Relaxed surfaces of Bi2Sb (I4/mmm)

Miller indices refer to the conventional cell with roughly a = 4.5 Å, c = 19.5 Å. A slab's termination, or an adsorbate's site, needn't be the most stable one. Unless it was free, the lattice is the bulk crystal's, which may come from another functional.

A (211) slab (24 Bi and 12 Sb atoms), relaxed in r2SCAN+rVV10 with the first 14 atoms held:
36
Lattice="10.0679 0 0 3.0204 9.9551 0 0 0 26.0946" pbc="T T F"
Bi 5.034 2.403 10.852
Bi 8.054 8.571 11.237
Sb 8.054 5.677 11.531
Bi 8.054 2.099 11.894
Bi 11.075 9.078 12.197
Sb 11.075 5.5 12.561
Bi 1.007 2.606 12.855
Bi 4.027 8.774 13.24
Sb 4.027 5.88 13.534
Bi 4.027 2.302 13.898
Bi 7.048 9.282 14.2
Sb 7.048 5.704 14.564
Bi 7.048 2.81 14.858
Bi 10.068 8.978 15.243
Bi 6.075 8.341 7.304
Sb 6.051 5.455 7.784
Bi 5.848 1.724 7.951
Bi 8.97 8.717 8.224
Sb 8.741 5.11 8.711
Bi 8.748 2.196 8.816
Bi 12.116 8.437 9.35
Sb 2.069 5.573 9.811
Bi 2.022 2.01 9.974
Bi 5.025 8.963 10.095
Sb 4.963 5.349 10.497
Sb 10.139 6.032 15.598
Bi 10.077 2.418 15.999
Bi 3.012 9.37 16.121
Sb 2.965 5.808 16.284
Bi 2.986 2.943 16.745
Bi 6.354 9.185 17.279
Sb 6.361 6.27 17.383
Bi 6.132 2.664 17.871
Bi 9.254 9.656 18.144
Sb 9.051 5.925 18.31
Bi 9.027 3.04 18.791

A (211) slab (24 Bi and 12 Sb atoms), relaxed in r2SCAN+rVV10 with the first 14 atoms held:
36
Lattice="10.0679 0 0 3.0204 9.9551 0 0 0 26.1771" pbc="T T F"
Bi 2.014 1.895 10.934
Bi 5.034 8.874 11.237
Sb 5.034 5.297 11.6
Bi 5.034 2.403 11.894
Bi 8.054 8.571 12.279
Sb 8.054 5.677 12.574
Bi 8.054 2.099 12.937
Bi 11.075 9.078 13.24
Sb 11.075 5.5 13.603
Bi 1.007 2.606 13.898
Bi 4.027 8.774 14.283
Sb 4.027 5.88 14.577
Bi 4.027 2.302 14.941
Bi 7.048 9.282 15.243
Bi 2.831 8.245 7.154
Sb 3.02 5.013 7.889
Bi 2.937 1.961 8.012
Bi 5.641 8.207 8.191
Sb 5.738 5.308 8.758
Bi 5.828 1.732 8.91
Bi 8.902 8.698 9.285
Sb 9.101 5.08 9.899
Bi 11.902 8.458 9.964
Bi 9.087 2.131 10.069
Sb 1.891 5.507 10.514
Sb 7.17 5.67 15.663
Bi 10.042 9.046 16.108
Bi 7.227 2.719 16.213
Sb 10.028 6.097 16.278
Bi 10.227 2.479 16.892
Bi 3.233 9.445 17.267
Sb 3.323 5.869 17.419
Bi 3.42 2.97 17.986
Bi 6.124 9.216 18.165
Sb 6.041 6.164 18.288
Bi 6.23 2.932 19.023

A (105) slab (20 Bi and 10 Sb atoms), relaxed in r2SCAN+rVV10 with the first 12 atoms held:
30
Lattice="4.5025 0 0 -2.2513 14.9931 0 0 0 29.4477" pbc="T T F"
Bi 0 12.097 12.114
Sb 0 6.341 12.388
Bi 0 1.039 13.178
Bi 2.251 10.137 13.295
Sb 2.251 4.835 14.085
Bi 0 14.073 14.36
Bi 0 8.716 15.088
Sb 0 2.961 15.362
Bi 2.251 12.652 16.153
Bi 2.251 6.757 16.269
Sb 2.251 1.455 17.059
Bi 0 10.692 17.334
Bi -0.002 8.335 7.16
Sb 2.251 11.808 8.113
Bi 2.249 6.667 8.326
Bi 2.252 0.657 8.923
Sb 0 10.351 9.322
Bi 0.001 4.452 10.094
Bi 2.253 13.959 10.172
Bi 2.252 2.667 11.22
Sb 2.252 7.915 11.174
Bi -0.001 5.128 18.227
Sb 2.251 14.874 18.274
Bi 2.25 8.83 19.276
Bi 2.25 3.344 19.354
Sb 0 12.438 20.125
Bi -0.001 7.139 20.524
Bi 0.002 1.129 21.121
Sb 2.251 10.981 21.335
Bi 0.002 14.454 22.288

A (110) slab (20 Bi and 10 Sb atoms), relaxed in r2SCAN+rVV10 with the first 6 atoms held:
30
Lattice="6.3675 0 0 -3.1838 9.904 0 0 0 27.195" pbc="T T F"
Bi 0 1.496 13.598
Bi 3.184 1.903 13.598
Sb 3.184 4.812 13.598
Sb 0 5.092 13.598
Bi 0 8.001 13.598
Bi 3.184 8.408 13.598
Bi 0 1.489 7.242
Bi 3.184 8.415 7.242
Bi 3.184 1.919 7.268
Bi 0 7.985 7.268
Sb 3.184 4.803 7.508
Sb 0 5.101 7.508
Bi 3.184 1.515 10.334
Bi 0 1.87 10.327
Bi 3.184 8.034 10.327
Bi 0 8.389 10.334
Sb 0 4.825 10.427
Sb 3.184 5.079 10.427
Sb 0 4.825 16.768
Sb 3.184 5.079 16.768
Bi 3.184 1.515 16.861
Bi 0 1.87 16.868
Bi 3.184 8.034 16.868
Bi 0 8.389 16.861
Sb 3.184 4.803 19.687
Sb 0 5.101 19.687
Bi 3.184 1.919 19.927
Bi 0 7.985 19.927
Bi 0 1.489 19.953
Bi 3.184 8.415 19.953

A (310) slab (32 Bi and 16 Sb atoms), relaxed in r2SCAN+rVV10 with the first 18 atoms held:
48
Lattice="12.1972 0 0 3.8868 11.5613 0 0 0 25.8506" pbc="T T F"
Bi 10.152 0.283 11.501
Bi 12.581 2.029 11.501
Sb 3.303 4.128 11.501
Bi 5.666 5.826 11.501
Bi 8.756 8.048 11.501
Sb 11.118 9.746 11.501
Sb 5.797 0.66 12.925
Bi 8.159 2.358 12.925
Bi 11.249 4.579 12.925
Sb 13.612 6.277 12.925
Bi 4.335 8.376 12.925
Bi 6.763 10.122 12.925
Bi 1.545 1.111 14.349
Sb 3.907 2.809 14.349
Bi 6.828 4.908 14.349
Bi 9.256 6.654 14.349
Sb 12.177 8.753 14.349
Bi 14.539 10.45 14.349
Bi 1.089 0.71 7.179
Bi 6.586 4.75 7.311
Bi 14.703 10.618 7.281
Sb 4.281 2.978 7.468
Bi 12.221 3.192 8.624
Bi 9.064 1.174 8.735
Bi 5.196 7.136 8.733
Bi 7.724 8.766 8.686
Sb 2.467 4.796 8.764
Sb 10.587 11.018 8.907
Bi 6.325 11.278 9.771
Sb 4.857 1.467 9.902
Bi 7.665 3.841 10.009
Bi 15.309 9.341 9.993
Bi 10.133 5.532 10.142
Sb 12.967 7.654 10.356
Sb 10.278 10.875 15.461
Bi 7.93 9.205 15.638
Bi 9.088 1.537 15.828
Sb 2.423 5.439 15.832
Bi 4.795 7.212 15.811
Bi 11.596 3.27 15.944
Sb 12.776 7.424 16.889
Sb 4.827 2.017 16.997
Bi 7.213 3.653 17.122
Bi 10.348 5.811 17.089
Bi 3.404 9.685 17.133
Bi 5.86 11.363 17.155
Sb 3.089 3.98 18.281
Bi 12.928 2.283 18.514

A (102) slab (24 Bi and 12 Sb atoms), relaxed in r2SCAN+rVV10 with the first 14 atoms held:
36
Lattice="4.5025 0 0 0 21.7589 0 0 0 27.2306" pbc="T T F"
Bi 0 8.885 11.329
Bi 2.251 15.368 11.803
Bi 2.251 4.86 11.972
Sb 0 11.533 12.533
Sb 0 0.909 12.648
Bi 2.251 7.582 13.21
Bi 2.251 18.833 13.378
Bi 0 3.557 13.852
Bi 0 14.807 14.021
Sb 2.251 21.481 14.582
Sb 2.251 10.856 14.698
Bi 0 17.53 15.259
Bi 0 7.022 15.428
Bi 2.251 13.505 15.902
Bi 0 10.468 7.168
Bi 2.251 6.407 7.571
Sb 0 13.049 8.547
Sb 0 2.569 8.56
Bi 2.251 9.183 8.809
Bi 2.251 20.672 9.11
Bi 0 5.421 9.435
Bi 0 16.634 10.019
Sb 2.251 1.655 10.267
Sb 2.251 12.679 10.428
Bi 0 19.572 10.925
Bi 2.251 2.818 16.306
Sb 0 9.711 16.802
Sb 0 20.735 16.963
Bi 2.251 5.756 17.212
Bi 2.251 16.969 17.796
Bi 0 1.718 18.121
Bi 0 13.207 18.422
Sb 2.251 9.341 18.683
Sb 2.251 19.821 18.67
Bi 0 15.982 19.659
Bi 2.251 11.922 20.063

A (101) slab (16 Bi and 8 Sb atoms), relaxed in r2SCAN+rVV10 with the first 12 atoms held:
24
Lattice="4.5025 0 0 -2.2513 10.1567 0 0 0 31.1784" pbc="T T F"
Bi 2.251 0.359 11.621
Sb 2.251 3.196 12.265
Bi 2.251 6.702 13.062
Bi 2.251 9.619 13.725
Sb 0 2.969 14.523
Bi 0 5.806 15.167
Bi 0 9.518 16.011
Sb 2.251 2.198 16.656
Bi 2.251 5.704 17.453
Bi 2.251 8.621 18.116
Sb 0 1.971 18.913
Bi 0 4.808 19.558
Bi 2.251 1.261 7.211
Sb 2.251 4.001 8.091
Bi 2.252 7.667 8.4
Bi 0 0.439 9.147
Sb 0 3.981 10.022
Bi 0 6.974 10.398
Bi 0 8.349 20.78
Sb 2.251 1.186 21.156
Bi 2.251 4.728 22.031
Bi 2.251 7.657 22.779
Sb 0 1.166 23.088
Bi 0 3.905 23.967

A (103) slab (16 Bi and 8 Sb atoms), relaxed in r2SCAN+rVV10 with the first 12 atoms held:
24
Lattice="4.5025 0 0 -2.2513 11.9876 0 0 0 27.3222" pbc="T T F"
Sb 0 1.67 10.95
Bi 2.251 5.679 10.959
Bi 0 9.755 11.013
Bi 0 4.074 12.589
Bi 2.251 8.15 12.644
Sb 2.251 0.171 12.652
Bi 2.251 3.142 14.678
Bi 0 7.218 14.733
Sb 2.251 11.121 14.67
Bi 0 1.537 16.309
Bi 2.251 5.613 16.364
Sb 0 9.622 16.372
Bi 2.251 8.247 7.026
Bi 2.251 0.373 7.104
Sb 0 4.132 7.258
Bi 0 6.82 8.627
Bi 2.251 10.879 8.649
Sb 2.251 2.869 8.749
Sb 2.251 8.423 18.573
Bi 2.251 0.413 18.673
Bi 0 4.472 18.695
Sb 0 7.16 20.064
Bi 2.251 10.918 20.219
Bi 2.251 3.045 20.296
